Relaxed surfaces of NbTi5N4 (Pmmm)

Miller indices refer to the conventional cell with roughly a = 3.0 Å, b = 9.2 Å, c = 4.2 Å. A slab's termination, or an adsorbate's site, needn't be the most stable one. Unless it was free, the lattice is the bulk crystal's, which may come from another functional.

A (001) slab (12 N, 3 Nb and 15 Ti atoms, net moment 0.6 μB), relaxed in r2SCAN with the first 10 atoms held:
30
Lattice="3.0195 0 0 0 9.1818 0 0 0 25.1611" pbc="T T F"
Ti 1.51 1.67 11.542
N 0 3.105 11.542
Ti 1.51 4.591 11.542
N 0 6.076 11.542
Ti 1.51 7.512 11.542
Nb 0 0 13.619
N 1.51 1.576 13.619
Ti 0 2.943 13.619
Ti 0 6.239 13.619
N 1.51 7.606 13.619
N 0 3.078 7.295
N 0 6.104 7.295
Ti 1.51 1.758 7.461
Ti 1.51 7.424 7.461
Ti 1.51 4.591 7.561
Nb 0 0 9.467
N 1.51 1.583 9.458
Ti 0 2.976 9.484
Ti 0 6.206 9.484
N 1.51 7.599 9.458
Ti 1.51 4.591 15.647
Ti 1.51 1.603 15.702
N 0 3.083 15.689
N 0 6.099 15.689
Ti 1.51 7.579 15.702
Nb 0 0 17.723
Ti 0 2.886 17.678
Ti 0 6.296 17.678
N 1.51 1.583 17.929
N 1.51 7.599 17.929

A (130) slab (20 N, 5 Nb and 25 Ti atoms), relaxed in r2SCAN:
50
Lattice="4.1524 0 0 0 12.8981 0 0 0 23.5742" pbc="T T F"
N 2.076 12.829 7.316
N 2.076 4.247 7.389
N 0 6.457 7.412
N 0 10.634 7.408
Ti 2.076 6.298 7.513
Ti 0 12.725 7.518
Nb 2.076 2.057 7.618
Ti 0 4.435 7.631
Ti 0 8.517 7.636
Ti 2.076 10.833 7.6
Ti 2.076 4.257 9.536
N 0 8.571 9.632
Ti 0 10.673 9.563
N 2.076 10.71 9.617
Nb 2.076 12.885 9.637
Ti 0 2.242 9.705
N 2.076 2.205 9.676
N 0 4.327 9.678
Ti 0 6.438 9.667
Ti 2.076 8.655 9.702
Ti 2.076 2.083 11.679
Ti 0 8.533 11.682
N 2.076 0.046 11.801
N 0 2.22 11.805
Ti 0 4.328 11.787
N 0 6.437 11.77
N 2.076 8.611 11.773
Nb 2.076 10.777 11.787
Ti 0 0.124 11.892
Ti 2.076 6.574 11.895
Ti 2.076 0.002 13.872
N 0 0.086 13.942
Ti 0 2.218 13.907
N 0 4.33 13.896
Ti 0 6.415 13.869
N 2.076 6.451 13.899
Nb 2.076 8.67 13.937
Ti 2.076 4.4 14.038
N 2.076 10.845 13.957
Ti 0 10.882 14.011
Ti 0 0.14 15.938
Ti 0 4.222 15.943
Nb 2.076 6.6 15.956
Ti 2.076 10.722 15.975
Ti 2.076 2.359 16.061
Ti 0 8.83 16.056
N 0 2.2 16.162
N 2.076 4.41 16.186
N 0 10.921 16.166
N 2.076 8.726 16.258

A (011) slab (12 N, 3 Nb and 15 Ti atoms, net moment 2.5 μB), relaxed in r2SCAN:
30
Lattice="3.0195 0 0 0 10.0771 0 0 0 24.7725" pbc="T T F"
Ti 0 1.824 7.516
Ti 1.51 6.8 7.518
N 1.51 0.556 7.827
N 0 5.518 7.899
Nb 0 9.265 8.54
Ti 1.51 4.262 8.613
N 0 2.816 9.234
N 1.51 7.783 9.232
Ti 1.51 1.493 9.83
Ti 0 6.53 9.843
Ti 1.51 8.563 11.143
Ti 0 3.535 11.178
N 1.51 2.296 11.746
N 0 7.253 11.773
Nb 0 0.856 12.386
Ti 1.51 5.894 12.386
N 0 4.535 13
N 1.51 9.492 13.026
Ti 1.51 3.225 13.629
Ti 0 8.253 13.595
Ti 1.51 0.218 14.943
Ti 0 5.258 14.93
N 1.51 4.005 15.541
N 0 8.972 15.538
Nb 0 2.523 16.233
Ti 1.51 7.526 16.16
N 1.51 1.155 16.945
N 0 6.27 16.874
Ti 1.51 4.989 17.254
Ti 0 9.964 17.256

A (120) slab (20 N, 5 Nb and 25 Ti atoms), relaxed in r2SCAN with the first 19 atoms held:
50
Lattice="4.1524 0 0 0 10.9898 0 0 0 27.0501" pbc="T T F"
Ti 2.076 0.8 11.53
N 0 0.935 11.619
N 2.076 9.818 12.04
Ti 0 9.896 12.092
Nb 2.076 7.671 12.436
Ti 0 5.446 12.779
N 2.076 5.525 12.831
N 0 3.418 13.252
Ti 2.076 3.553 13.341
Ti 0 1.347 13.697
Ti 2.076 10.13 14.053
N 0 10.266 14.142
Ti 0 8.237 14.615
N 2.076 8.159 14.563
Nb 2.076 6.012 14.958
Ti 0 3.787 15.302
N 2.076 3.865 15.353
N 0 1.758 15.775
Ti 2.076 1.894 15.864
N 2.076 8.597 7.631
Nb 2.076 10.59 7.572
Ti 0 8.618 7.885
N 0 6.58 8.197
Ti 2.076 6.774 8.343
Ti 0 4.635 8.838
N 0 2.621 9.013
Ti 2.076 2.553 9.164
N 2.076 0.544 9.435
Ti 0 0.638 9.5
Nb 2.076 9.314 9.88
Ti 0 7.131 10.304
N 2.076 7.158 10.322
N 0 5.081 10.777
Ti 2.076 5.174 10.834
Ti 0 2.98 11.214
Ti 0 10.703 16.174
Ti 2.076 8.5 16.572
N 0 8.619 16.623
N 2.076 6.501 17.062
Ti 0 6.564 17.108
Nb 2.076 4.302 17.594
Ti 0 2.064 17.805
N 2.076 2.21 17.978
Ti 2.076 0.237 18.256
N 0 0.123 18.389
Ti 0 9.085 18.562
Ti 2.076 6.944 19.031
N 0 7.115 19.226
Ti 0 5.163 19.513
N 2.076 5.066 19.638

A (001) slab (24 N, 6 Nb and 30 Ti atoms, net moment 3.5 μB), relaxed in r2SCAN:
60
Lattice="3.0195 0 0 0 18.3635 0 0 0 27.2373" pbc="T T F"
N 0 3.116 7.361
N 0 6.065 7.361
Ti 1.51 1.802 7.481
Ti 1.51 7.379 7.481
Ti 1.51 4.591 7.667
N 1.51 10.878 9.305
N 1.51 16.668 9.305
N 1.51 1.514 9.439
N 1.51 7.667 9.439
Nb 0 9.313 9.382
Nb 0 18.232 9.382
Ti 0 2.913 9.525
Ti 0 6.269 9.525
Ti 0 12.18 9.567
Ti 0 15.366 9.567
Ti 1.51 1.607 11.508
Ti 1.51 7.575 11.508
Ti 1.51 10.81 11.525
Ti 1.51 16.736 11.525
N 0 3.084 11.561
Ti 1.51 4.591 11.58
N 0 6.098 11.561
N 0 12.264 11.561
N 0 15.281 11.561
Ti 1.51 13.773 11.657
Nb 0 0 13.619
N 1.51 1.555 13.616
Ti 0 2.916 13.612
Ti 0 6.266 13.612
N 1.51 7.627 13.616
Nb 0 9.182 13.619
N 1.51 10.737 13.621
Ti 0 12.098 13.625
Ti 0 15.448 13.625
N 1.51 16.808 13.621
Ti 1.51 4.591 15.58
Ti 1.51 1.628 15.713
N 0 3.082 15.676
N 0 6.1 15.676
Ti 1.51 7.554 15.713
Ti 1.51 10.789 15.729
N 0 12.265 15.677
Ti 1.51 13.773 15.658
N 0 15.28 15.677
Ti 1.51 16.756 15.729
Ti 0 2.998 17.67
Ti 0 6.184 17.67
Ti 0 12.095 17.712
Ti 0 15.451 17.712
N 1.51 10.696 17.798
N 1.51 16.849 17.798
Nb 0 0.131 17.856
N 1.51 1.696 17.932
N 1.51 7.486 17.932
Nb 0 9.051 17.856
Ti 1.51 13.773 19.57
Ti 1.51 10.984 19.757
Ti 1.51 16.561 19.757
N 0 12.298 19.877
N 0 15.247 19.877
